Relaxed structures: F-43m ZnSe(110) on P4/nmm SnO(001)

2 cells of ZnSe(110) on 3 of SnO(001), with [1-10] along [100]; the film is strained by +0.9% and −4.9% in the plane and +0.9% along its normal. The learned potential PET-MAD placed the film on the substrate, for up to three pairs of terminations. DFT then relaxed up to 6 Å on each side of the interface, with the rest of the substrate held and the rest of the film rigid, and the same atoms of each slab alone.

The interface (30 O, 20 Se, 30 Sn and 20 Zn atoms), relaxed in r2SCAN+rVV10:
100
Lattice="3.7972 0 0 0 11.3917 0 0 0 56" pbc="T T F"
Sn 3.792 1.901 6.785
Sn 3.792 5.698 6.785
Sn 3.792 9.496 6.785
O 3.792 0.003 7.947
O 1.893 1.902 7.947
O 3.792 3.801 7.947
O 1.893 5.699 7.947
O 3.792 7.598 7.947
O 1.893 9.496 7.947
Sn 1.894 0.003 9.099
Sn 1.894 3.8 9.099
Sn 1.894 7.598 9.099
Sn 0 1.899 11.691
Sn 0 5.696 11.691
Sn 0 9.493 11.691
O 0 0 12.842
O 1.899 1.899 12.842
O 0 3.797 12.842
O 1.899 5.696 12.842
O 0 7.594 12.842
O 1.899 9.493 12.842
Sn 1.899 0 13.994
Sn 1.899 3.797 13.994
Sn 1.899 7.594 13.994
Sn 0 1.899 16.461
Sn 0 5.696 16.461
Sn 0 9.493 16.461
O 0 0 17.613
O 1.899 1.899 17.613
O 0 3.797 17.613
O 1.899 5.696 17.613
O 0 7.594 17.613
O 1.899 9.493 17.613
Sn 1.899 0 18.765
Sn 1.899 3.797 18.765
Sn 1.899 7.594 18.765
Sn 0 1.899 21.232
Sn 0 5.696 21.232
Sn 0 9.493 21.232
O 0 0 22.384
O 1.899 1.899 22.384
O 0 3.797 22.384
O 1.899 5.696 22.384
O 0 7.594 22.384
O 1.899 9.493 22.384
Sn 1.899 0 23.535
Sn 1.899 3.797 23.535
Sn 1.899 7.594 23.535
Sn 0.005 1.928 25.919
Sn 0.005 5.731 26.287
Sn 0.005 9.437 26.324
O 1.903 1.839 26.961
O 0.005 3.751 27.156
O 0.005 0.029 27.252
O 1.904 5.709 27.462
O 1.904 9.507 27.524
O 0.006 7.61 27.58
Sn 1.904 0.182 28.321
Sn 1.904 3.664 28.411
Sn 1.904 7.591 28.668
Se 0.008 4.912 30.82
Se 0.009 10.032 30.88
Zn 1.908 0.09 31.069
Zn 1.907 6.32 31.167
Se 1.909 1.854 32.742
Zn 0.01 3.392 32.73
Se 1.909 7.608 33.147
Zn 0.011 9.068 33.065
Zn 1.91 0.602 34.876
Se 0.012 4.62 34.883
Zn 1.911 6.097 35.017
Se 0.011 10.508 34.987
Se 1.91 1.873 36.954
Zn 0.012 3.354 36.954
Se 1.91 7.569 36.954
Zn 0.012 9.05 36.954
Zn 1.91 0.506 38.968
Se 0.012 4.721 38.968
Zn 1.91 6.202 38.968
Se 0.012 10.416 38.968
Se 1.91 1.873 40.982
Zn 0.012 3.354 40.982
Se 1.91 7.569 40.982
Zn 0.012 9.05 40.982
Zn 1.91 0.506 42.996
Se 0.012 4.721 42.996
Zn 1.91 6.202 42.996
Se 0.012 10.416 42.996
Se 1.911 1.85 45.031
Zn 0.013 3.341 44.977
Se 1.911 7.546 45.031
Zn 0.013 9.037 44.977
Se 0.011 4.729 46.983
Se 0.011 10.425 46.983
Zn 1.912 0.529 47.118
Zn 1.912 6.225 47.118
Zn 0.007 2.943 48.539
Zn 0.007 8.639 48.539
Se 1.908 1.744 49.213
Se 1.908 7.44 49.213

The strained slab of F-43m ZnSe(110) alone (20 Se and 20 Zn atoms), relaxed in r2SCAN+rVV10:
40
Lattice="3.7972 0 0 0 11.3917 0 0 0 32" pbc="T T F"
Se 0.01 4.589 6.762
Se 0.01 10.285 6.762
Zn 1.907 0.093 7.437
Zn 1.907 5.789 7.437
Zn 0.014 3.375 8.856
Zn 0.014 9.071 8.856
Se 1.911 1.879 8.992
Se 1.911 7.575 8.992
Se 0.014 4.695 10.945
Se 0.014 10.391 10.945
Zn 1.913 0.489 10.997
Zn 1.913 6.185 10.997
Se 1.912 1.87 12.979
Zn 0.013 3.351 12.979
Se 1.912 7.566 12.979
Zn 0.013 9.047 12.979
Zn 1.912 0.503 14.993
Se 0.013 4.718 14.993
Zn 1.912 6.199 14.993
Se 0.013 10.414 14.993
Se 1.912 1.87 17.007
Zn 0.013 3.351 17.007
Se 1.912 7.566 17.007
Zn 0.013 9.047 17.007
Zn 1.912 0.503 19.021
Se 0.013 4.718 19.021
Zn 1.912 6.199 19.021
Se 0.013 10.414 19.021
Zn 0.015 3.338 21.002
Zn 0.015 9.034 21.002
Se 1.913 1.847 21.056
Se 1.913 7.543 21.056
Se 0.013 4.727 23.008
Se 0.013 10.423 23.008
Zn 1.913 0.527 23.143
Zn 1.913 6.223 23.143
Zn 0.009 2.941 24.563
Zn 0.009 8.636 24.563
Se 1.909 1.741 25.238
Se 1.909 7.437 25.238
